Relaxed crystal structures

Ni5Pt7 (C2/m), relaxed in r2SCAN:
{"group": "C2/m", "cell": {"a": 11.318, "b": 3.772, "c": 8.574, "beta": 116.67}, "sites": [["Ni", "2a", 0, 0, 0], ["Ni", "4i", 0.1655, 0, 0.4959], ["Ni", "4i", 0.2501, 0, 0.2528], ["Pt", "2d", 0, 0.5, 0.5], ["Pt", "4i", 0.0849, 0, 0.7471], ["Pt", "4i", 0.3385, 0, 0.999], ["Pt", "4i", 0.4025, 0, 0.7374]]}

Pt32F (P-43m), no spin, relaxed in r2SCAN:
{"group": "P-43m", "cell": {"a": 7.968}, "sites": [["F", "1a", 0, 0, 0], ["Pt", "4e", 0.152, 0.152, 0.152], ["Pt", "12i", 0.1225, 0.1225, 0.6273], ["Pt", "12i", 0.383, 0.383, 0.1286], ["Pt", "4e", 0.6268, 0.6268, 0.6268]]}
